Relaxed structures from a DFT study of As on C's site at the double Shockley stacking fault (6,2) on (0001) in SiC (P63mc); 4H polytype

They can include metastable forms, forms that only their symmetry keeps from distorting, and reference structures, such as a clean host or a free molecule. Many lattices were held, and may come from another functional. Learned potentials proposed many of the starting structures, and made any amorphous part.

A periodic cell with the fault and a point defect at one site (1 As, 143 C and 144 Si atoms, charge +1), relaxed in r2SCAN:
288
Lattice="9.2277 -5.3276 0 0 10.6552 0 -1.538 0.8879 30.1994" pbc="T T T"
Si 4.614 -2.664 -0.003
Si 7.689 -2.664 -0.001
Si 0 -0.001 -0.001
Si 3.076 -0.001 -0.001
Si 6.151 0 -0.002
Si 1.538 2.663 -0.001
Si 4.614 2.663 -0.001
Si 7.69 2.663 -0.003
Si 0 5.327 -0.001
Si 3.076 5.327 -0.001
Si 6.152 5.327 -0.002
Si 1.538 7.991 -0.002
C 4.614 -2.664 1.884
C 7.69 -2.664 1.886
C 0 -0.001 1.886
C 3.076 -0.001 1.886
C 6.152 0 1.884
C 1.538 2.663 1.886
C 4.615 2.664 1.886
C 7.69 2.663 1.884
C 0 5.327 1.886
C 3.077 5.327 1.887
C 6.153 5.328 1.884
C 1.538 7.99 1.884
Si 7.69 -4.44 2.51
Si 6.151 -1.775 2.509
Si 1.538 0.887 2.51
Si 4.614 0.887 2.51
Si 7.688 0.888 2.509
Si 0 3.551 2.51
Si 3.076 3.551 2.51
Si 6.154 3.552 2.509
Si 1.538 6.215 2.51
Si 4.616 6.216 2.509
Si 0 8.877 2.509
Si 3.076 8.877 2.509
C 7.69 -4.44 4.405
C 6.148 -1.774 4.403
C 1.538 0.887 4.406
C 4.614 0.888 4.405
C 7.686 0.89 4.403
C -0.001 3.552 4.406
C 3.077 3.552 4.407
C 6.155 3.554 4.403
C 1.538 6.215 4.405
C 4.617 6.217 4.404
C 0 8.875 4.403
C 3.075 8.875 4.403
Si 4.613 -2.664 5.024
Si 7.684 -2.661 5.016
Si 3.076 -0.006 5.015
Si 6.15 0.001 5.024
Si 1.538 2.664 5.019
Si 4.619 2.666 5.015
Si 7.689 2.664 5.024
Si -0.005 5.331 5.015
Si 3.08 5.331 5.016
Si 6.153 5.328 5.024
Si 1.538 7.99 5.024
Si -0.001 10.649 5.016
C 4.613 -2.663 6.917
C 7.678 -2.659 6.903
C 3.077 -0.011 6.903
C 6.15 0.001 6.917
C 1.537 2.664 6.922
C 4.624 2.668 6.903
C 7.689 2.664 6.917
C -0.01 5.336 6.903
C 3.084 5.336 6.903
C 6.152 5.329 6.917
C 1.537 7.991 6.917
C -0.003 10.644 6.903
Si 4.616 -0.891 7.543
Si 7.687 -0.886 7.539
Si -0.029 1.76 7.5
Si 3.103 1.76 7.5
Si 6.155 1.776 7.543
Si 4.615 4.441 7.539
Si 7.686 4.437 7.543
Si 1.537 4.473 7.5
Si -0.002 7.108 7.543
Si 3.077 7.108 7.543
Si 6.147 7.103 7.543
Si 1.537 9.766 7.539
C 4.615 -0.89 9.444
C 7.687 -0.886 9.443
C -0.036 1.756 9.39
C 3.111 1.756 9.39
C 6.154 1.776 9.444
C 4.616 4.441 9.443
C 7.688 4.438 9.444
C 1.537 4.481 9.39
C -0.002 7.106 9.444
C 3.076 7.106 9.444
C 6.149 7.104 9.444
C 1.537 9.765 9.443
Si 1.537 2.664 9.736
Si 4.613 -2.664 10.068
Si 7.677 -2.657 10.062
Si 3.076 -0.013 10.062
Si 6.147 0.003 10.07
Si 4.625 2.67 10.062
Si 7.689 2.664 10.068
Si -0.012 5.335 10.062
Si 3.087 5.335 10.062
Si 6.155 5.33 10.07
Si 1.537 7.987 10.07
Si -0.001 10.642 10.062
As 1.538 2.664 11.941
C 4.614 -2.664 11.961
C 7.628 -2.661 11.965
C 3.104 -0.055 11.966
C 6.144 0.004 11.965
C 4.675 2.666 11.965
C 7.69 2.664 11.961
C 6.159 5.332 11.964
C -0.033 5.38 11.965
C 3.109 5.38 11.965
C 1.538 7.983 11.964
C -0.029 10.601 11.965
Si 6.11 -1.766 12.601
Si 4.617 0.886 12.607
Si 7.66 0.919 12.601
Si 6.193 3.562 12.601
Si 1.538 6.22 12.607
Si 4.643 6.247 12.601
Si 7.686 6.213 12.607
Si -0.013 8.839 12.601
Si 3.088 8.838 12.601
Si 1.538 0.608 12.7
Si -0.243 3.692 12.7
Si 3.318 3.691 12.7
C 7.691 -4.439 14.488
C 6.144 -1.77 14.491
C 1.538 0.849 14.541
C 4.612 0.888 14.489
C 7.681 0.891 14.491
C -0.033 3.571 14.541
C 3.109 3.57 14.541
C 6.159 3.557 14.491
C 1.538 6.214 14.488
C 4.622 6.219 14.491
C 0.001 8.869 14.491
C 3.074 8.869 14.491
Si 6.155 -3.546 15.127
Si 4.607 -0.889 15.127
Si -0.01 1.77 15.133
Si 3.085 1.77 15.134
Si 6.149 1.782 15.127
Si 7.696 4.439 15.127
Si 1.538 4.45 15.133
Si -0.004 7.098 15.127
Si 3.079 7.098 15.127
Si 7.661 -0.872 15.163
Si 4.643 4.456 15.163
Si 1.538 9.733 15.163
C 6.155 -3.55 17.008
C 4.611 -0.888 17.008
C 7.678 -0.882 17.029
C 0 1.775 17.01
C 3.077 1.775 17.011
C 6.15 1.777 17.008
C 1.538 4.439 17.01
C 4.626 4.445 17.029
C 7.694 4.44 17.008
C 0 7.099 17.008
C 3.077 7.099 17.008
C 1.539 9.753 17.029
Si 4.614 -2.665 17.64
Si 7.689 -2.663 17.646
Si 3.076 -0.003 17.646
Si 6.143 0.004 17.65
Si 1.539 2.663 17.641
Si 4.616 2.664 17.646
Si 7.69 2.663 17.639
Si -0.002 5.327 17.646
Si 3.079 5.327 17.646
Si 6.161 5.332 17.65
Si 1.538 7.98 17.65
Si 0.001 10.652 17.646
C 7.69 -2.665 19.524
C 0 -0.001 19.524
C 3.076 -0.001 19.524
C 6.148 0.001 19.526
C 1.538 2.663 19.521
C 4.614 2.663 19.524
C 7.69 2.663 19.519
C 0 5.326 19.524
C 3.076 5.326 19.524
C 6.156 5.329 19.526
C 1.538 7.986 19.526
C 4.614 7.99 19.52
Si 7.692 -4.44 20.155
Si 6.151 -1.776 20.151
Si 1.538 0.887 20.152
Si 4.612 0.888 20.155
Si 7.689 0.888 20.151
Si 0 3.551 20.152
Si 3.076 3.551 20.152
Si 6.153 3.551 20.152
Si 1.538 6.213 20.155
Si 4.615 6.215 20.152
Si 0 8.877 20.152
Si 3.076 8.877 20.152
C 7.69 -4.44 22.034
C 6.15 -1.776 22.031
C 1.537 0.888 22.032
C 4.612 0.888 22.034
C 7.688 0.888 22.031
C -0.001 3.551 22.032
C 3.075 3.551 22.032
C 6.151 3.551 22.031
C 1.537 6.214 22.034
C 4.613 6.215 22.031
C -0.001 8.878 22.031
C 3.075 8.878 22.031
Si 6.151 -3.552 22.664
Si 4.612 -0.889 22.664
Si 7.688 -0.888 22.664
Si -0.001 1.776 22.665
Si 3.074 1.776 22.665
Si 6.15 1.776 22.664
Si 1.537 4.439 22.665
Si 4.613 4.439 22.664
Si 7.689 4.439 22.664
Si -0.001 7.103 22.664
Si 3.075 7.103 22.664
Si 1.537 9.767 22.664
C 4.613 -0.889 24.552
C 7.689 -0.888 24.551
C -0.001 1.776 24.552
C 3.075 1.775 24.552
C 6.151 1.775 24.552
C 1.537 4.439 24.552
C 4.613 4.439 24.551
C 7.689 4.439 24.552
C -0.001 7.103 24.552
C 3.075 7.103 24.552
C 6.151 7.103 24.552
C 1.537 9.767 24.551
Si 7.689 -4.44 25.175
Si 6.151 -1.776 25.175
Si 1.537 0.887 25.176
Si 4.613 0.887 25.175
Si 7.689 0.887 25.175
Si -0.001 3.551 25.176
Si 3.075 3.551 25.176
Si 6.151 3.551 25.175
Si 1.537 6.215 25.175
Si 4.613 6.215 25.175
Si -0.001 8.879 25.175
Si 3.075 8.879 25.175
C 7.689 -4.44 27.058
C 3.075 -1.776 27.058
C 6.151 -1.776 27.059
C 1.537 0.887 27.059
C 4.613 0.887 27.058
C 7.689 0.887 27.059
C -0.001 3.551 27.059
C 3.075 3.551 27.059
C 6.151 3.551 27.058
C 1.537 6.215 27.059
C 4.613 6.215 27.058
C -0.001 8.879 27.059
Si 4.613 -2.664 27.687
Si 7.689 -2.664 27.688
Si -0.001 -0.001 27.687
Si 3.075 -0.001 27.687
Si 6.151 -0.001 27.687
Si 1.537 2.663 27.687
Si 4.613 2.663 27.687
Si 7.689 2.663 27.687
Si -0.001 5.327 27.688
Si 3.075 5.327 27.687
Si 6.151 5.327 27.687
Si 1.537 7.991 27.687
C 4.614 -2.664 29.578
C 7.69 -2.664 29.579
C 0 -0.001 29.579
C 3.075 0 29.578
C 6.152 0 29.579
C 1.538 2.663 29.579
C 4.613 2.663 29.578
C 7.69 2.663 29.578
C 0 5.327 29.579
C 3.076 5.327 29.579
C 6.152 5.327 29.578
C 1.538 7.991 29.578

A periodic cell with the fault and a point defect at one site (1 As, 143 C and 144 Si atoms, charge +1), relaxed in r2SCAN:
288
Lattice="9.2277 -5.3276 0 0 10.6552 0 -1.538 0.8879 30.1994" pbc="T T T"
Si 7.648 -2.652 0.014
Si 0.001 0.001 0.017
Si 6.153 0.001 0.017
Si 9.197 0.031 0.014
Si 7.734 2.676 0.014
Si 3.077 5.328 0.017
Si 6.184 5.359 0.014
Si 1.528 7.949 0.014
Si 4.626 7.949 0.014
Si 3.077 -0.284 0.118
Si 1.292 2.807 0.118
Si 4.862 2.807 0.118
C 7.683 -2.658 1.903
C 0.004 0.001 1.9
C 6.152 0.001 1.9
C 7.7 2.67 1.903
C -0.008 5.332 1.903
C 3.078 5.325 1.9
C 6.163 5.332 1.903
C 1.541 7.981 1.903
C 4.614 7.982 1.903
C 3.078 -0.038 1.955
C 1.506 2.683 1.955
C 4.649 2.683 1.955
Si 7.694 -4.432 2.545
Si 6.146 -1.777 2.545
Si 7.689 0.895 2.545
Si 1.535 6.21 2.545
Si 4.621 6.21 2.545
Si 0.009 8.878 2.545
Si 1.53 0.882 2.551
Si 4.626 0.882 2.552
Si -0.029 3.57 2.581
Si 3.077 3.563 2.551
Si 6.184 3.57 2.581
Si 3.077 8.844 2.581
C 7.694 -4.436 4.431
C 6.149 -1.775 4.431
C 1.54 0.888 4.433
C 4.615 0.888 4.433
C 7.689 0.892 4.431
C 3.077 3.551 4.432
C 1.538 6.212 4.431
C 4.617 6.212 4.431
C 0.006 8.88 4.431
C -0.011 3.559 4.452
C 6.165 3.559 4.452
C 3.077 8.866 4.452
Si 7.684 -2.663 5.07
Si 0.002 0 5.063
Si 3.077 -0.003 5.064
Si 6.153 0 5.063
Si 1.537 2.666 5.064
Si 4.618 2.666 5.064
Si 7.698 2.665 5.07
Si -0.003 5.333 5.07
Si 3.077 5.328 5.063
Si 6.158 5.333 5.07
Si 1.537 7.985 5.07
Si 4.618 7.985 5.07
C 4.616 -2.665 6.946
C 7.688 -2.664 6.946
C 0.001 0.001 6.941
C 3.076 0 6.941
C 6.152 0.001 6.941
C 1.538 2.665 6.941
C 4.615 2.665 6.941
C 7.693 2.664 6.946
C 0 5.331 6.946
C 3.076 5.328 6.941
C 6.153 5.331 6.946
C 1.537 7.99 6.946
Si 6.152 -3.551 7.583
Si 1.538 -0.888 7.577
Si 4.615 -0.888 7.577
Si 7.69 -0.887 7.579
Si 0 1.776 7.577
Si 3.076 1.776 7.576
Si 6.153 1.776 7.577
Si 1.538 4.441 7.577
Si 4.615 4.441 7.577
Si 7.691 4.441 7.579
Si 0 7.104 7.583
Si 3.076 7.103 7.579
C 6.152 -3.551 9.466
C 1.538 -0.887 9.462
C 4.614 -0.887 9.462
C 7.69 -0.887 9.463
C 0 1.776 9.462
C 3.076 1.776 9.462
C 6.152 1.776 9.462
C 1.538 4.44 9.462
C 4.614 4.44 9.462
C 7.69 4.44 9.463
C 0 7.104 9.466
C 3.076 7.104 9.463
Si 4.614 -2.663 10.09
Si 7.69 -2.663 10.09
Si 0 0.001 10.089
Si 3.076 0.001 10.089
Si 6.152 0.001 10.089
Si 1.538 2.664 10.089
Si 4.614 2.664 10.089
Si 7.69 2.664 10.09
Si 0 5.328 10.09
Si 3.076 5.328 10.089
Si 6.152 5.328 10.09
Si 1.538 7.992 10.09
C 4.614 -2.663 11.971
C 7.691 -2.663 11.971
C 0.001 0 11.97
C 3.076 0 11.97
C 6.152 0 11.97
C 1.538 2.664 11.97
C 4.614 2.664 11.97
C 7.69 2.664 11.971
C 0.001 5.327 11.971
C 3.076 5.328 11.97
C 6.152 5.327 11.971
C 1.539 7.992 11.971
Si 7.69 -4.439 12.597
Si 3.076 -1.775 12.597
Si 6.152 -1.776 12.597
Si 1.539 0.888 12.597
Si 4.614 0.888 12.596
Si 7.69 0.888 12.597
Si 0.001 3.552 12.597
Si 3.076 3.552 12.596
Si 6.152 3.552 12.597
Si 1.539 6.216 12.597
Si 4.614 6.216 12.597
Si 0.001 8.88 12.597
C 7.69 -4.44 14.48
C 3.076 -1.776 14.481
C 6.152 -1.776 14.481
C 1.539 0.888 14.48
C 4.614 0.888 14.48
C 7.69 0.888 14.48
C 0.001 3.552 14.481
C 3.076 3.552 14.48
C 6.152 3.552 14.481
C 1.539 6.215 14.48
C 4.614 6.216 14.48
C 0.001 8.879 14.48
Si 6.152 -3.552 15.104
Si 1.538 -0.888 15.104
Si 4.614 -0.888 15.104
Si 7.69 -0.888 15.104
Si 0.001 1.776 15.104
Si 3.076 1.776 15.104
Si 6.152 1.776 15.104
Si 1.539 4.44 15.104
Si 4.614 4.44 15.104
Si 7.69 4.44 15.104
Si 0.001 7.103 15.104
Si 3.076 7.103 15.104
C 6.152 -3.552 16.989
C 1.538 -0.888 16.99
C 4.614 -0.888 16.99
C 7.69 -0.888 16.99
C 0 1.776 16.99
C 3.076 1.776 16.99
C 6.152 1.776 16.99
C 1.538 4.44 16.99
C 4.614 4.44 16.99
C 7.69 4.44 16.99
C 0.001 7.103 16.989
C 3.076 7.103 16.989
Si 4.614 -2.664 17.61
Si 7.69 -2.664 17.611
Si 0 0 17.612
Si 3.076 0 17.611
Si 6.152 0 17.611
Si 1.538 2.664 17.611
Si 4.614 2.664 17.611
Si 7.69 2.664 17.61
Si 0 5.328 17.611
Si 3.076 5.328 17.611
Si 6.152 5.328 17.611
Si 1.538 7.992 17.611
C 4.613 -2.663 19.496
C 7.688 -2.663 19.499
C -0.002 0 19.5
C 3.076 0 19.499
C 6.151 0 19.499
C 1.537 2.664 19.499
C 4.614 2.664 19.499
C 7.689 2.664 19.496
C -0.001 5.329 19.499
C 3.075 5.329 19.5
C 6.15 5.328 19.499
C 1.537 7.993 19.499
Si 3.076 -1.776 20.117
Si 6.149 -1.776 20.117
Si 1.537 0.888 20.117
Si 4.614 0.888 20.118
Si 7.689 0.89 20.117
Si -0.002 3.553 20.117
Si 3.076 3.553 20.117
Si 6.152 3.552 20.117
Si 1.537 6.218 20.118
Si 4.613 6.218 20.117
Si 7.687 6.216 20.118
Si -0.002 8.879 20.117
C 6.147 -1.775 22.007
C 1.537 0.886 22.007
C 4.614 0.888 22.008
C 7.687 0.892 22.007
C -0.004 3.554 22.007
C 3.077 3.554 22.007
C 6.154 3.552 22.006
C 1.537 6.219 22.008
C 4.614 6.22 22.006
C 7.687 6.215 22.008
C -0.003 8.878 22.007
C 3.077 8.878 22.006
Si 6.151 -3.549 22.634
Si 4.611 -0.887 22.634
Si 7.681 -0.883 22.622
Si -0.004 1.775 22.624
Si 3.077 1.775 22.624
Si 6.15 1.778 22.634
Si 1.537 4.443 22.624
Si 4.621 4.445 22.622
Si 7.69 4.441 22.634
Si -0.002 7.103 22.634
Si 3.076 7.103 22.634
Si 1.537 9.759 22.622
C 6.154 -3.548 24.534
C 4.609 -0.886 24.534
C 7.672 -0.877 24.512
C -0.002 1.776 24.52
C 3.077 1.776 24.52
C 6.148 1.78 24.534
C 1.537 4.442 24.52
C 7.694 4.441 24.534
C 4.631 4.45 24.512
C -0.002 7.1 24.534
C 3.077 7.1 24.534
C 1.538 9.748 24.512
Si 6.147 -1.772 25.149
Si 1.538 0.862 25.102
Si 7.684 0.891 25.149
Si -0.024 3.566 25.102
Si 3.099 3.566 25.102
Si 6.156 3.556 25.149
Si 4.619 6.219 25.149
Si 0 8.874 25.149
Si 3.075 8.874 25.149
Si 7.692 -4.438 25.152
Si 4.611 0.89 25.152
Si 1.538 6.214 25.152
C 6.148 -1.77 27.044
C 1.539 0.852 26.985
C 7.683 0.89 27.044
C -0.031 3.571 26.985
C 3.108 3.571 26.985
C 6.157 3.558 27.044
C 4.622 6.217 27.044
C 0.003 8.873 27.044
C 3.074 8.873 27.044
C 7.696 -4.436 27.055
C 4.609 0.891 27.055
C 1.538 6.21 27.055
Si 1.539 2.665 27.367
Si 4.614 -2.663 27.674
Si 7.68 -2.657 27.669
Si 3.076 -0.011 27.669
Si 6.148 0.003 27.68
Si 4.624 2.67 27.669
Si 7.69 2.664 27.674
Si -0.01 5.334 27.669
Si 3.087 5.334 27.669
Si 6.157 5.331 27.681
Si 1.538 7.987 27.68
Si 0.001 10.644 27.669
C 4.615 -2.663 29.574
C 7.629 -2.656 29.579
C 3.101 -0.056 29.579
C 6.143 0.006 29.58
As 1.539 2.664 29.574
C 4.676 2.671 29.579
C 7.691 2.664 29.574
C 6.163 5.334 29.58
C -0.036 5.378 29.579
C 3.114 5.377 29.579
C 1.539 7.981 29.58
C -0.023 10.599 29.579

A periodic cell with the fault and a point defect at one site (1 As, 143 C and 144 Si atoms, charge +1), relaxed in r2SCAN:
288
Lattice="9.2277 -5.3276 0 0 10.6552 0 -1.538 0.8879 30.1994" pbc="T T T"
Si 6.149 0.002 0
Si 6.157 5.33 0
Si 1.539 7.986 0
C 4.615 -2.664 1.884
C 7.629 -2.663 1.893
C 3.107 -0.055 1.893
C 6.145 0.004 1.895
As 1.539 2.663 1.856
C 4.677 2.665 1.893
C 7.691 2.663 1.884
C 6.161 5.331 1.895
C -0.031 5.38 1.893
C 3.11 5.38 1.893
C 1.54 7.982 1.895
C -0.028 10.6 1.893
Si 6.111 -1.769 2.532
Si 4.617 0.886 2.544
Si 7.664 0.921 2.532
Si 6.195 3.558 2.532
Si 1.539 6.218 2.544
Si 4.643 6.248 2.532
Si 7.689 6.214 2.544
Si -0.013 8.839 2.532
Si 3.092 8.839 2.532
Si 8.987 -1.637 2.628
Si 1.539 0.609 2.629
Si 3.319 3.691 2.628
C 7.696 -4.437 4.435
C 6.145 -1.774 4.426
C 4.61 0.89 4.435
C 7.684 0.893 4.427
C 6.161 3.554 4.426
C 1.539 6.21 4.435
C 4.621 6.221 4.427
C -0.001 8.871 4.426
C 3.079 8.871 4.426
C 1.539 0.849 4.473
C -0.033 3.571 4.473
C 3.11 3.571 4.473
Si 1.538 2.664 5.048
Si 4.615 -2.664 5.066
Si 7.669 -2.667 5.086
Si 3.09 -0.017 5.086
Si 6.151 0.001 5.063
Si 4.636 2.661 5.086
Si 7.691 2.664 5.066
Si -0.007 5.348 5.086
Si 3.085 5.347 5.086
Si 6.155 5.328 5.063
Si 1.539 7.989 5.063
Si -0.012 10.638 5.086
C 4.614 -2.663 6.945
C 6.152 0 6.943
C 1.538 2.664 6.93
C 7.69 2.664 6.945
C 6.151 5.327 6.943
C 1.538 7.993 6.943
C 7.682 -2.666 6.955
C 3.081 -0.005 6.955
C 4.621 2.662 6.955
C -0.002 5.336 6.955
C 3.077 5.335 6.955
C -0.006 10.651 6.955
Si 4.618 -0.89 7.587
Si 7.688 -0.886 7.585
Si -0.002 1.775 7.58
Si 3.077 1.775 7.58
Si 6.156 1.773 7.587
Si 1.538 4.442 7.58
Si 4.615 4.441 7.585
Si 7.684 4.438 7.587
Si 0 7.11 7.587
Si 3.075 7.109 7.587
Si 6.147 7.101 7.587
Si 1.538 9.766 7.585
C 1.537 -0.887 9.468
C 4.615 -0.888 9.47
C 7.689 -0.887 9.468
C 0 1.777 9.464
C 3.074 1.777 9.464
C 6.153 1.775 9.47
C 1.537 4.439 9.464
C 4.613 4.441 9.468
C 7.687 4.44 9.47
C 0 7.107 9.47
C 3.074 7.107 9.47
C 6.149 7.103 9.47
Si 4.613 -2.663 10.099
Si 7.689 -2.664 10.095
Si -0.001 0.001 10.095
Si 3.076 0.001 10.095
Si 6.152 0 10.099
Si 1.537 2.665 10.095
Si 4.613 2.664 10.095
Si 7.689 2.665 10.099
Si 0 5.329 10.095
Si 3.075 5.329 10.095
Si 6.15 5.328 10.099
Si 1.537 7.993 10.099
C 4.613 -2.663 11.977
C 7.69 -2.663 11.974
C 0 0.001 11.974
C 3.076 0.001 11.974
C 6.152 0 11.977
C 1.538 2.665 11.974
C 4.613 2.664 11.974
C 7.69 2.664 11.977
C 0 5.328 11.974
C 3.075 5.328 11.974
C 6.151 5.328 11.977
C 1.538 7.993 11.977
Si 7.69 -4.439 12.603
Si 3.076 -1.775 12.604
Si 6.152 -1.776 12.604
Si 1.538 0.889 12.602
Si 4.614 0.889 12.603
Si 7.69 0.888 12.604
Si 0 3.552 12.603
Si 3.076 3.552 12.602
Si 6.151 3.552 12.604
Si 1.538 6.216 12.603
Si 4.613 6.216 12.604
Si 0 8.881 12.604
C 7.69 -4.439 14.485
C 3.076 -1.775 14.486
C 6.152 -1.775 14.486
C 1.538 0.889 14.484
C 4.614 0.889 14.485
C 7.69 0.888 14.486
C 0 3.553 14.485
C 3.076 3.553 14.484
C 6.152 3.552 14.486
C 1.538 6.216 14.485
C 4.614 6.216 14.486
C 0 8.88 14.486
Si 6.152 -3.551 15.111
Si 1.538 -0.887 15.111
Si 4.614 -0.887 15.111
Si 7.69 -0.887 15.111
Si 0 1.777 15.11
Si 3.076 1.777 15.11
Si 6.152 1.776 15.111
Si 1.538 4.44 15.11
Si 4.614 4.44 15.111
Si 7.69 4.44 15.111
Si 0 7.104 15.111
Si 3.076 7.104 15.111
C 6.152 -3.551 16.995
C 1.538 -0.887 16.995
C 4.614 -0.887 16.995
C 7.69 -0.887 16.995
C 0 1.777 16.995
C 3.076 1.777 16.994
C 6.152 1.776 16.995
C 1.538 4.44 16.994
C 4.614 4.44 16.995
C 7.69 4.44 16.995
C 0 7.104 16.995
C 3.076 7.104 16.995
Si 4.614 -2.663 17.618
Si 7.69 -2.663 17.618
Si 0 0.001 17.618
Si 3.076 0.001 17.618
Si 6.152 0.001 17.618
Si 1.538 2.664 17.618
Si 4.614 2.664 17.618
Si 7.69 2.664 17.618
Si 0 5.328 17.618
Si 3.076 5.328 17.618
Si 6.152 5.328 17.618
Si 1.538 7.992 17.618
C 4.614 -2.663 19.504
C 7.689 -2.663 19.505
C 0 0.001 19.504
C 3.075 0.001 19.504
C 6.151 0.001 19.504
C 1.538 2.665 19.504
C 4.613 2.665 19.504
C 7.689 2.664 19.504
C 0 5.329 19.505
C 3.076 5.329 19.504
C 6.152 5.329 19.504
C 1.537 7.992 19.504
Si 7.689 -4.439 20.125
Si 3.075 -1.775 20.124
Si 6.151 -1.775 20.125
Si 1.537 0.889 20.125
Si 4.613 0.889 20.125
Si 7.689 0.889 20.125
Si 0 3.553 20.125
Si 3.076 3.553 20.125
Si 6.151 3.553 20.124
Si 1.538 6.216 20.125
Si 4.614 6.217 20.124
Si -0.001 8.88 20.124
C 7.689 -4.439 22.013
C 3.075 -1.775 22.011
C 6.15 -1.774 22.013
C 1.537 0.888 22.013
C 4.612 0.889 22.012
C 7.688 0.889 22.013
C -0.001 3.553 22.013
C 3.076 3.553 22.013
C 6.151 3.553 22.011
C 1.538 6.217 22.014
C 4.614 6.217 22.011
C -0.001 8.88 22.011
Si 6.151 -3.551 22.637
Si 4.611 -0.886 22.636
Si 7.689 -0.887 22.637
Si 0 1.777 22.637
Si 3.075 1.777 22.637
Si 6.149 1.778 22.636
Si 1.537 4.441 22.637
Si 4.615 4.442 22.636
Si 7.689 4.439 22.636
Si -0.001 7.105 22.637
Si 3.077 7.105 22.636
Si 1.537 9.766 22.636
C 6.152 -3.551 24.532
C 4.61 -0.885 24.53
C 7.689 -0.887 24.533
C 0 1.776 24.533
C 3.076 1.777 24.532
C 6.148 1.778 24.53
C 1.539 4.441 24.533
C 4.617 4.443 24.53
C 7.69 4.436 24.53
C 0 7.104 24.532
C 3.08 7.106 24.53
C 1.538 9.764 24.53
Si 6.147 -1.773 25.142
Si 1.539 0.882 25.142
Si 7.685 0.892 25.142
Si 0 3.552 25.146
Si 3.082 3.555 25.142
Si 1.543 6.22 25.142
Si 7.689 6.21 25.142
Si 3.076 -1.775 25.151
Si 4.613 0.889 25.151
Si 6.152 3.552 25.151
Si 4.615 6.217 25.151
Si 0 8.879 25.15
C 3.077 -1.776 27.044
C 6.141 -1.772 27.03
C 1.541 0.876 27.03
C 4.614 0.888 27.044
C 7.681 0.896 27.03
C 0.001 3.552 27.049
C 3.089 3.556 27.03
C 6.153 3.552 27.044
C 1.549 6.223 27.03
C 4.616 6.216 27.044
C 7.689 6.203 27.03
C 0.001 8.879 27.044
Si 7.662 -2.681 27.626
Si 1.568 2.647 27.625
Si 0.001 5.361 27.626
Si 3.08 -0.003 27.67
Si 6.151 0.001 27.667
Si 4.619 2.663 27.67
Si 7.69 2.668 27.67
Si 3.079 5.328 27.667
Si 6.15 5.325 27.67
Si 1.54 7.995 27.67
Si 4.611 7.99 27.67
Si 0.001 10.653 27.667
C 7.655 -2.685 29.515
C 1.576 2.642 29.515
C 0.001 5.369 29.515
C 3.079 -0.002 29.571
C 6.151 0.001 29.571
C 4.618 2.663 29.571
C 7.69 2.666 29.571
C 3.08 5.329 29.571
C 6.151 5.325 29.571
C 1.54 7.993 29.571
C 4.613 7.99 29.571
C 0.001 10.652 29.571
Si 0.001 3.551 29.854
Si 3.077 -1.776 30.194
Si 6.142 -1.771 30.19
Si 1.54 0.874 30.189
Si 7.68 0.895 30.189
Si 3.089 3.557 30.189
Si 6.153 3.551 30.194
Si 1.55 6.222 30.189
Si -1.537 11.53 30.189
